Relaxed structures from a DFT study of the etch step (*Si)2(*SiH)SiF + HCl(g) → (*Si)2SiClF + *SiH2 (HCl breaking the Si-Si dimer bond) on Si(100)-(2×1), with one H on each dimer atom

They can include metastable forms and reference structures, such as a clean host or a free molecule. Learned potentials proposed many of the starting structures, and made any amorphous part.

A slab (ClFH24Si56), relaxed in r2SCAN+rVV10 with the first 32 atoms held:
82
Lattice="10.8715 0 0 0 10.8715 0 0 0 27.5" pbc="T T F"
H 0.806 0.806 6.005
H 6.239 0.804 6
H 1.912 1.912 6.005
H 7.35 1.914 6
H 3.524 3.524 6.005
H 8.957 3.522 6
H 4.63 4.63 6.005
H 10.068 4.632 6
H 0.804 6.239 6
H 6.242 6.242 6.005
H 7.348 7.348 6.005
H 1.914 7.35 6
H 3.522 8.957 6
H 8.959 8.959 6.005
H 4.632 10.068 6
H 10.066 10.066 6.005
Si 0 0 6.928
Si 5.436 0 6.928
Si 2.718 2.718 6.928
Si 8.154 2.718 6.928
Si 0 5.436 6.928
Si 5.436 5.436 6.928
Si 2.718 8.154 6.928
Si 8.154 8.154 6.928
Si 4.077 1.359 8.287
Si 9.513 1.359 8.287
Si 1.359 4.077 8.287
Si 6.795 4.077 8.287
Si 4.077 6.795 8.287
Si 9.513 6.795 8.287
Si 1.359 9.513 8.287
Si 6.795 9.513 8.287
Si 8.13 0.023 9.643
Si 5.46 2.693 9.644
Si 10.85 2.742 9.643
Si 8.175 5.413 9.643
Si 2.695 5.458 9.644
Si 0.023 8.13 9.643
Si 5.411 8.178 9.643
Si 2.74 10.852 9.644
Si 1.361 1.363 10.921
Si 4.076 4.074 10.918
Si 6.793 6.796 10.917
Si 9.513 9.512 10.915
Si 6.795 1.357 11.086
Si 9.512 4.077 11.081
Si 1.359 6.793 11.083
Si 4.077 9.516 11.082
Si 2.726 2.716 12.244
Si 5.437 5.429 12.232
Si 8.155 8.153 12.232
Si 0.001 10.87 12.229
Si 8.159 2.715 12.482
Si 10.868 5.436 12.483
Si 2.715 8.16 12.479
Si 5.436 10.868 12.489
Si 9.593 1.28 13.722
Si 4.003 1.427 13.739
Si 1.422 3.995 13.73
Si 6.725 4.15 13.721
Si 4.159 6.734 13.716
Si 9.436 6.872 13.726
Si 6.875 9.434 13.726
Si 1.282 9.593 13.723
Si 4.949 3.213 14.946
Si 3.243 4.921 14.899
Si 7.65 5.938 14.945
Si 5.95 7.644 14.948
Si 10.368 8.66 14.944
Si 8.665 10.364 14.944
Si 2.21 0.5 14.959
Si 0.504 2.201 14.957
H 2.585 0.095 16.343
H 0.1 2.586 16.338
H 5.321 2.873 16.349
H 8.028 5.558 16.337
H 5.564 8.022 16.338
H 10.748 8.282 16.336
H 8.286 10.743 16.337
F 2.839 5.354 16.422
H 2.696 3.969 17.761
Cl 2.698 2.784 18.268

A slab (ClFH24Si56), relaxed in r2SCAN+rVV10 with the first 32 atoms held:
82
Lattice="10.8715 0 0 0 10.8715 0 0 0 27.5" pbc="T T F"
H 0.806 0.806 6.005
H 6.239 0.804 6
H 1.912 1.912 6.005
H 7.35 1.914 6
H 3.524 3.524 6.005
H 8.957 3.522 6
H 4.63 4.63 6.005
H 10.068 4.632 6
H 0.804 6.239 6
H 6.242 6.242 6.005
H 7.348 7.348 6.005
H 1.914 7.35 6
H 3.522 8.957 6
H 8.959 8.959 6.005
H 4.632 10.068 6
H 10.066 10.066 6.005
Si 0 0 6.928
Si 5.436 0 6.928
Si 2.718 2.718 6.928
Si 8.154 2.718 6.928
Si 0 5.436 6.928
Si 5.436 5.436 6.928
Si 2.718 8.154 6.928
Si 8.154 8.154 6.928
Si 4.077 1.359 8.287
Si 9.513 1.359 8.287
Si 1.359 4.077 8.287
Si 6.795 4.077 8.287
Si 4.077 6.795 8.287
Si 9.513 6.795 8.287
Si 1.359 9.513 8.287
Si 6.795 9.513 8.287
Si 8.13 0.023 9.643
Si 5.462 2.692 9.646
Si 10.87 2.734 9.643
Si 8.159 5.42 9.641
Si 2.692 5.462 9.646
Si 0.022 8.132 9.644
Si 5.419 8.155 9.643
Si 2.734 10.866 9.641
Si 4.076 4.077 10.915
Si 9.512 9.514 10.918
Si 1.387 1.384 10.961
Si 9.517 4.081 11.036
Si 6.77 6.767 10.961
Si 4.073 9.508 11.036
Si 6.797 1.357 11.087
Si 1.356 6.797 11.087
Si 0.005 0.007 12.233
Si 8.147 8.149 12.232
Si 2.768 2.753 12.299
Si 5.4 5.386 12.299
Si 8.188 2.737 12.445
Si 5.417 10.838 12.445
Si 10.836 5.436 12.456
Si 2.718 8.189 12.456
Si 9.588 1.292 13.711
Si 4.03 1.388 13.739
Si 1.377 4.004 13.722
Si 6.766 4.123 13.739
Si 4.15 6.776 13.722
Si 9.43 6.88 13.727
Si 6.861 9.437 13.71
Si 1.274 9.595 13.727
Si 10.345 8.68 14.94
Si 8.652 10.373 14.916
Si 2.211 0.5 14.956
Si 0.498 2.199 14.96
Si 5.653 2.501 15.024
Si 2.592 5.562 14.985
Si 7.654 5.942 14.956
Si 5.955 7.656 14.959
H 6.693 1.46 15.273
F 1.506 6.648 15.476
H 0.116 2.582 16.35
H 5.572 8.039 16.349
H 8.288 10.736 16.316
H 2.577 0.12 16.352
H 5.198 2.956 16.356
H 8.034 5.577 16.351
H 10.665 8.359 16.357
Cl 3.317 4.836 16.77

A slab (ClFH24Si56), relaxed in r2SCAN+rVV10 with the first 32 atoms held:
82
Lattice="10.8715 0 0 0 10.8715 0 0 0 27.5" pbc="T T F"
H 0.806 0.806 6.006
H 6.239 0.804 6
H 1.912 1.912 6.006
H 7.35 1.914 6
H 3.524 3.524 6.006
H 8.957 3.522 6
H 4.63 4.63 6.006
H 10.068 4.632 6
H 0.804 6.239 6
H 6.242 6.242 6.006
H 7.348 7.348 6.006
H 1.914 7.35 6
H 3.522 8.957 6
H 8.959 8.959 6.006
H 4.632 10.068 6
H 10.066 10.066 6.006
Si 0 0 6.928
Si 5.436 0 6.928
Si 2.718 2.718 6.928
Si 8.154 2.718 6.928
Si 0 5.436 6.928
Si 5.436 5.436 6.928
Si 2.718 8.154 6.928
Si 8.154 8.154 6.928
Si 4.077 1.359 8.287
Si 9.513 1.359 8.287
Si 1.359 4.077 8.287
Si 6.795 4.077 8.287
Si 4.077 6.795 8.287
Si 9.513 6.795 8.287
Si 1.359 9.513 8.287
Si 6.795 9.513 8.287
Si 8.132 0.023 9.645
Si 5.462 2.692 9.646
Si 10.87 2.735 9.645
Si 8.158 5.421 9.642
Si 2.692 5.463 9.646
Si 0.022 8.131 9.644
Si 5.421 8.156 9.644
Si 2.733 10.867 9.643
Si 4.077 4.078 10.918
Si 9.511 9.514 10.921
Si 1.387 1.382 10.965
Si 9.516 4.08 11.036
Si 6.771 6.766 10.963
Si 4.074 9.509 11.037
Si 6.797 1.358 11.09
Si 1.356 6.799 11.087
Si 0.005 0.006 12.238
Si 8.147 8.147 12.237
Si 2.767 2.755 12.303
Si 5.401 5.386 12.303
Si 8.187 2.738 12.45
Si 5.417 10.838 12.449
Si 10.835 5.436 12.457
Si 2.718 8.19 12.458
Si 9.588 1.29 13.716
Si 4.029 1.388 13.744
Si 1.375 4.006 13.726
Si 6.764 4.124 13.745
Si 4.149 6.778 13.725
Si 9.432 6.877 13.733
Si 6.863 9.436 13.717
Si 1.275 9.593 13.733
Si 10.347 8.679 14.946
Si 8.653 10.372 14.923
Si 2.21 0.502 14.962
Si 0.496 2.201 14.964
Si 5.667 2.485 15.026
Si 2.596 5.558 14.99
Si 7.653 5.942 14.963
Si 5.954 7.655 14.965
H 6.713 1.44 15.228
F 1.515 6.638 15.508
H 8.29 10.736 16.324
H 2.575 0.123 16.359
H 0.114 2.582 16.355
H 5.245 2.908 16.379
H 8.031 5.578 16.36
H 5.57 8.036 16.355
H 10.67 8.359 16.363
Cl 3.352 4.802 16.75
